Relaxed point defects in Ti4BN2 (Cmcm)

Each is one defect in a periodic cell, named by the atoms that it adds and removes. Nearby atoms may have rearranged, and its site needn't be the most stable one. Unless it was free, the lattice is the bulk crystal's, which may come from another functional.

One interstitial H atom (B10HN20Ti40), relaxed in r2SCAN with the lattice free:
71
Lattice="7.6099 -4.9445 0 7.6099 4.9445 0 0 0 10.2295" pbc="T T T"
Ti 0.014 -0.003 0.001
N 4.581 -1.345 0.635
N 7.624 -1.334 0.649
N 10.666 -1.345 0.635
N 6.1 3.597 0.635
N 9.147 3.597 0.635
Ti 6.102 -2.671 1.177
Ti 9.146 -2.671 1.177
Ti 4.578 2.273 1.174
Ti 7.624 2.272 1.175
Ti 10.67 2.273 1.174
B 7.624 -3.901 2.545
Ti 1.537 -0.584 2.545
Ti 4.579 -0.579 2.545
Ti 7.624 -0.574 2.545
Ti 10.668 -0.579 2.545
Ti 13.71 -0.584 2.545
B 3.057 1.048 2.545
B 12.19 1.048 2.545
B 6.1 1.053 2.545
B 9.148 1.053 2.545
Ti 6.102 -2.671 3.913
Ti 9.146 -2.671 3.913
Ti 4.578 2.273 3.915
Ti 7.624 2.272 3.914
Ti 10.67 2.273 3.915
N 7.624 -1.334 4.441
N 4.581 -1.345 4.454
N 10.666 -1.345 4.454
N 6.1 3.597 4.455
N 9.147 3.597 4.455
Ti 0.014 -0.003 5.088
Ti 3.06 -0.001 5.105
Ti 6.101 -0.001 5.111
Ti 9.146 -0.001 5.111
Ti 12.188 -0.001 5.105
N 6.102 -3.6 5.746
N 9.145 -3.6 5.746
N 4.579 1.348 5.747
N 10.668 1.348 5.747
N 7.624 1.35 5.745
Ti 4.582 -2.272 6.286
Ti 10.665 -2.272 6.286
Ti 7.624 -2.247 6.268
Ti 6.1 2.673 6.287
Ti 9.147 2.673 6.287
H 7.624 -3.401 7.659
B 3.072 -1.064 7.659
B 12.176 -1.064 7.659
B 6.101 -1.031 7.659
B 9.147 -1.031 7.659
Ti 1.561 0.555 7.659
Ti 4.577 0.586 7.659
Ti 7.624 0.593 7.659
Ti 10.671 0.586 7.659
Ti 13.687 0.555 7.659
B 7.624 3.895 7.659
Ti 4.582 -2.272 9.033
Ti 10.665 -2.272 9.033
Ti 6.1 2.673 9.032
Ti 9.147 2.673 9.032
Ti 7.624 -2.247 9.051
N 6.102 -3.6 9.573
N 9.145 -3.6 9.573
N 4.579 1.348 9.572
N 10.668 1.348 9.572
N 7.624 1.35 9.574
Ti 3.06 -0.001 10.214
Ti 6.101 -0.001 10.208
Ti 9.146 -0.001 10.208
Ti 12.188 -0.001 10.214

One Ti vacancy (B14N28Ti55), relaxed in r2SCAN:
97
Lattice="0 -9.8793 0 0 0 10.212 -10.6642 4.9397 0" pbc="T T T"
Ti -4.57 -4.944 0.008
Ti -6.094 -0.005 0.008
N -6.096 -6.285 0.647
N -3.042 -6.288 0.648
N 0 -6.306 0.587
N -7.622 -1.348 0.648
N -4.568 -1.345 0.647
N -1.518 -1.337 0.646
N -9.146 3.603 0.646
Ti -4.57 -7.612 1.187
Ti -1.518 -7.61 1.175
Ti -9.146 -2.67 1.175
Ti -6.094 -2.672 1.187
Ti -3.045 -2.663 1.185
Ti 0 -2.662 1.182
Ti -7.62 2.276 1.185
Ti 0 -5.501 2.506
B 0 -8.797 2.598
Ti -9.147 -5.505 2.557
Ti -6.095 -5.51 2.553
Ti -3.041 -5.531 2.558
B -7.626 -3.874 2.575
B -4.566 -3.896 2.556
B -1.526 -3.893 2.589
Ti -7.623 -0.591 2.558
Ti -4.569 -0.57 2.553
Ti -1.517 -0.566 2.557
B -9.138 1.047 2.589
B -6.098 1.044 2.556
B -3.038 1.066 2.575
Ti -4.553 -7.605 3.931
Ti -6.111 -2.665 3.931
Ti -3.053 -2.663 3.917
Ti 0 -2.645 3.917
Ti -7.611 2.277 3.917
Ti -1.467 -7.59 4.003
Ti -9.197 -2.651 4.003
N 0 -6.229 4.412
N -6.077 -6.29 4.462
N -3.021 -6.288 4.491
N -4.587 -1.351 4.462
N -7.643 -1.349 4.491
N -1.527 -1.327 4.462
N -9.137 3.613 4.462
Ti -1.488 -4.929 5.042
Ti -9.176 0.011 5.042
Ti 0 -9.829 5.144
Ti -7.589 -4.959 5.099
Ti -4.561 -4.936 5.093
Ti -6.104 0.004 5.093
Ti -3.075 -0.02 5.099
N -3.042 -3.602 5.744
N -7.622 1.338 5.744
N -1.588 -8.58 5.75
N -9.076 -3.64 5.75
N -6.101 -3.594 5.759
N 0 -3.616 5.758
N -4.563 1.346 5.759
Ti -3.013 -7.224 6.309
Ti -7.651 -2.284 6.309
Ti -4.564 -2.277 6.291
Ti -1.522 -2.275 6.276
Ti -9.142 2.665 6.276
Ti -6.1 2.662 6.291
B -7.611 -5.993 7.636
Ti -9.116 -4.36 7.63
B -3.053 -1.054 7.636
B 0 -1.021 7.65
Ti -1.548 0.58 7.63
B -4.565 -5.995 7.662
Ti -6.09 -4.371 7.661
Ti -3.04 -4.371 7.656
Ti 0 -4.368 7.678
B -6.099 -1.056 7.662
Ti -7.624 0.568 7.656
Ti -4.575 0.569 7.661
B -1.548 -5.949 7.82
B -9.117 -1.01 7.82
Ti -3.04 -7.22 9.033
Ti 0 -7.195 8.978
Ti -7.625 -2.28 9.033
Ti -4.575 -2.278 9.032
Ti -1.524 -2.267 9.021
Ti -9.14 2.673 9.021
Ti -6.089 2.661 9.032
N -1.528 -8.539 9.564
N -9.136 -3.599 9.564
N -6.088 -3.602 9.571
N -3.051 -3.595 9.565
N 0 -3.593 9.562
N -7.613 1.345 9.565
N -4.576 1.338 9.571
Ti 0 -0.005 10.149
Ti -7.62 -4.947 10.196
Ti -1.539 -4.949 10.165
Ti -9.125 -0.009 10.165
Ti -3.044 -0.007 10.196
